Relaxed surfaces of ThHf2N4 (Pnma)

Miller indices refer to the conventional cell with roughly a = 9.8 Å, b = 3.3 Å, c = 11.6 Å. A slab's termination, or an adsorbate's site, needn't be the most stable one. Unless it was free, the lattice is the bulk crystal's, which may come from another functional.

A (001) slab (8 Hf, 16 N and 4 Th atoms), relaxed in r2SCAN:
28
Lattice="3.2825 0 0 0 9.8358 0 0 0 26.3031" pbc="T T F"
N 2.462 0.094 8.05
Th 2.462 2.253 8.708
N 0.821 6.968 8.843
Hf 0.821 9.081 8.988
N 0.821 4.032 9.073
Hf 2.462 5.75 9.086
N 0.821 1.294 10.122
N 2.462 8.65 10.751
N 2.462 5.616 11.097
Hf 0.821 4.075 11.541
Hf 2.462 0.712 11.684
Th 0.821 7.374 11.881
N 2.462 2.875 12.291
N 0.821 0.24 12.906
N 0.821 5.158 13.397
N 2.462 7.793 14.012
Th 0.821 2.456 14.422
Hf 2.462 5.63 14.619
Hf 0.821 8.993 14.762
N 2.462 0.698 15.206
N 2.462 3.732 15.552
N 0.821 6.211 16.181
Hf 2.462 0.832 17.217
N 0.821 8.95 17.231
Hf 0.821 4.163 17.315
N 0.821 2.05 17.46
Th 2.462 7.171 17.595
N 2.462 5.012 18.254

A (100) slab (16 Hf, 32 N and 8 Th atoms), relaxed in r2SCAN:
56
Lattice="3.2825 0 0 0 11.4619 0 0 0 35.1907" pbc="T T F"
Th 0.821 3.873 8.061
N 2.462 2.206 8.26
N 2.462 5.436 8.836
N 0.821 10.635 9.447
Hf 0.821 1.168 9.489
Hf 0.821 6.944 9.629
N 2.462 8.068 10.102
N 0.821 3.383 10.373
Hf 2.462 10.144 10.589
N 2.462 0.937 10.988
Hf 2.462 4.473 11.098
N 0.821 6.061 11.441
N 0.821 9.423 12.308
Th 0.821 1.657 12.723
Th 2.462 7.612 12.667
N 2.462 3.734 13.062
N 2.462 0.362 13.914
Hf 0.821 4.479 14.422
N 0.821 6.609 14.369
Hf 0.821 10.193 14.36
N 2.462 8.991 14.902
N 0.821 2.47 15.375
Hf 2.462 1.272 15.902
N 2.462 4.826 15.9
Hf 2.462 6.957 15.868
N 0.821 11.107 16.39
N 0.821 7.718 17.181
Th 2.462 9.723 17.521
Th 0.821 3.992 17.669
N 2.462 1.987 18.01
N 2.462 5.376 18.801
Hf 0.821 1.226 19.323
Hf 0.821 7.003 19.288
N 0.821 10.557 19.291
N 2.462 8.201 19.816
N 0.821 3.26 20.288
N 2.462 0.878 20.821
Hf 2.462 4.462 20.831
Hf 2.462 10.21 20.768
N 0.821 6.093 21.277
N 0.821 9.465 22.129
Th 0.821 1.881 22.523
Th 2.462 7.388 22.468
N 2.462 3.692 22.883
N 2.462 0.33 23.75
Hf 0.821 10.204 24.093
N 0.821 6.668 24.203
Hf 0.821 4.413 24.602
N 2.462 9.113 24.818
N 0.821 2.337 25.088
Hf 2.462 1.213 25.562
N 2.462 4.904 25.744
Hf 2.462 6.899 25.702
N 0.821 11.167 26.355
N 0.821 7.936 26.931
Th 2.462 9.604 27.13

A (201) slab (24 Hf, 48 N and 12 Th atoms), relaxed in r2SCAN:
84
Lattice="3.2825 0 0 0 24.9448 0 0 0 30.6781" pbc="T T F"
N 0.821 0.888 8.161
Hf 2.462 24.764 8.938
N 2.462 11.514 9.122
Th 0.821 2.801 9.328
N 2.462 7.63 9.45
N 2.462 4.63 9.586
Hf 0.821 6.353 9.664
Hf 2.462 9.73 9.942
N 2.462 14.88 9.923
N 0.821 18.129 9.908
Th 0.821 12.957 10.038
N 0.821 23.538 9.971
N 2.462 1.24 10.429
Hf 0.821 16.146 10.605
Hf 2.462 18.88 10.882
N 0.821 9.55 11.248
Th 2.462 22.326 11.429
N 0.821 6.213 11.692
N 0.821 20.5 11.734
Hf 0.821 0.74 11.836
N 0.821 3.214 11.843
N 2.462 12.219 11.945
Hf 2.462 4.478 11.952
N 2.462 17.177 11.982
Th 2.462 7.886 12.494
N 0.821 14.883 12.471
N 0.821 23.816 12.727
Hf 0.821 11.106 12.955
N 2.462 1.143 13.338
Hf 2.462 13.965 13.263
Th 0.821 17.104 13.793
N 2.462 10.029 13.896
N 2.462 4.671 14.103
Hf 0.821 20.522 14.107
N 2.462 21.851 14.071
Hf 2.462 24.052 14.207
N 0.821 7.694 14.275
N 2.462 18.864 14.371
N 0.821 12.583 14.486
Th 0.821 2.508 14.619
N 2.462 15.364 14.994
Hf 0.821 5.733 15.098
Hf 2.462 8.678 15.58
N 0.821 23.992 15.684
Th 2.462 11.904 16.06
N 2.462 1.829 16.192
N 0.821 20.492 16.307
N 2.462 6.717 16.403
Hf 0.821 15.304 16.471
N 0.821 9.74 16.575
N 0.821 17.505 16.607
Hf 2.462 18.834 16.571
N 0.821 4.382 16.782
Th 2.462 22.252 16.885
N 0.821 13.269 17.34
Hf 0.821 0.446 17.415
Hf 2.462 3.306 17.723
N 2.462 15.54 17.951
Th 0.821 6.526 18.184
N 2.462 24.473 18.207
N 0.821 2.193 18.733
Hf 0.821 9.934 18.726
N 0.821 22.179 18.696
N 2.462 11.197 18.836
Hf 2.462 13.671 18.842
N 2.462 18.857 18.944
N 2.462 8.199 18.986
Th 0.821 17.031 19.249
N 2.462 4.862 19.43
Hf 0.821 20.477 19.796
Hf 2.462 23.21 20.073
N 0.821 13.171 20.249
Th 2.462 1.455 20.64
Hf 0.821 4.681 20.736
N 2.462 15.819 20.707
N 2.462 21.227 20.771
N 0.821 24.477 20.755
Hf 2.462 8.059 21.014
N 0.821 9.782 21.093
N 0.821 6.782 21.228
Th 2.462 11.611 21.35
N 0.821 2.897 21.556
Hf 0.821 14.592 21.74
N 2.462 13.523 22.517

A (111) slab (32 Hf, 64 N and 16 Th atoms), relaxed in r2SCAN:
112
Lattice="10.3691 0 0 1.0392 11.8773 0 0 0 27.6929" pbc="T T F"
N 3.458 10.31 7.949
N 5.851 1.016 8.301
N 6.467 6.638 8.341
Hf 2.098 11.828 8.413
N 1.109 7.831 8.542
N 0.982 2.014 8.612
Th 4.867 5.151 8.571
Hf 7.628 0.146 8.756
N 9.523 5.202 8.924
Th 5.311 11.418 8.86
Hf 6.688 8.469 9.143
Hf 2.991 8.561 9.146
N 10.672 11.213 9.073
N 6.717 3.931 9.177
N 7.747 10.307 9.152
Th 9.567 3.069 9.513
Hf 0.998 5.996 9.537
Th 10.03 8.945 9.715
N 3.151 6.307 9.777
N 3.878 3.212 9.875
Hf 7.736 5.654 9.854
Hf 5.815 2.325 10.062
N 5.012 9.023 10.118
N 2.03 0.05 10.214
Hf 2.112 2.195 10.444
N 7.642 1.097 10.539
N 7.763 7.73 10.642
N 1.093 4.121 10.769
N 2.036 9.312 10.787
N 4.775 0.286 11.132
N 5.689 5.752 11.207
N 10.576 6.945 11.265
Hf 1.053 11.361 11.252
N 10.38 1.543 11.636
N 8.465 4.477 11.727
Th 3.632 4.737 11.706
Hf 7.678 11.2 11.701
Hf 5.712 7.741 11.912
Th 4.182 10.584 11.939
N 9.69 10.275 11.954
N 5.879 2.983 12.153
Hf 1.956 7.736 12.303
Hf 10.497 4.967 12.43
Th 8.282 2.134 12.638
N 6.661 9.655 12.592
N 2.761 2.368 12.721
Th 8.837 7.979 12.849
Hf 6.705 4.904 12.874
N 3.962 8.176 12.983
Hf 4.751 1.549 13.088
N 2.042 11.147 13.119
N 1.951 5.738 13.308
N 6.639 0.399 13.473
Hf 1.033 1.383 13.524
N 6.723 6.939 13.594
N 0.924 8.496 13.833
N 10.484 3.382 13.859
N 4.685 4.938 14.099
Hf 10.376 10.494 14.169
N 4.77 11.479 14.22
N 9.457 6.14 14.385
N 9.366 0.73 14.574
Hf 6.657 10.328 14.605
N 7.447 3.701 14.71
Th 2.571 3.898 14.844
Hf 4.703 6.973 14.818
N 8.647 9.51 14.972
N 4.747 2.222 15.101
Th 3.126 9.744 15.055
Hf 0.911 6.911 15.262
Hf 9.452 4.141 15.39
N 5.529 8.894 15.54
N 1.718 1.602 15.738
Th 7.226 1.293 15.754
Hf 5.696 4.136 15.781
Hf 3.731 0.678 15.992
Th 7.776 7.14 15.987
N 2.943 7.4 15.966
N 1.028 10.334 16.057
Hf 10.355 0.516 16.441
N 0.832 4.932 16.427
N 5.719 6.126 16.486
N 6.633 11.592 16.561
N 9.372 2.566 16.906
N 10.315 7.757 16.924
N 3.645 4.147 17.051
Hf 9.296 9.683 17.249
N 3.767 10.78 17.154
N 9.379 11.828 17.478
N 6.396 2.854 17.575
Hf 5.593 9.552 17.631
Hf 3.672 6.224 17.839
N 7.53 8.665 17.818
N 8.257 5.57 17.916
Th 1.378 2.933 17.978
Hf 10.411 5.881 18.156
Th 1.841 8.808 18.18
N 3.661 1.571 18.541
Hf 8.417 3.317 18.547
N 4.692 7.947 18.516
N 0.737 0.664 18.62
Hf 4.721 3.408 18.55
Th 6.097 0.46 18.833
N 1.885 6.676 18.769
Hf 3.78 11.731 18.937
Th 6.542 6.727 19.122
N 10.426 9.863 19.081
N 10.299 4.046 19.151
Hf 9.311 0.05 19.28
N 4.942 5.239 19.352
N 5.557 10.861 19.392
N 7.951 1.567 19.744
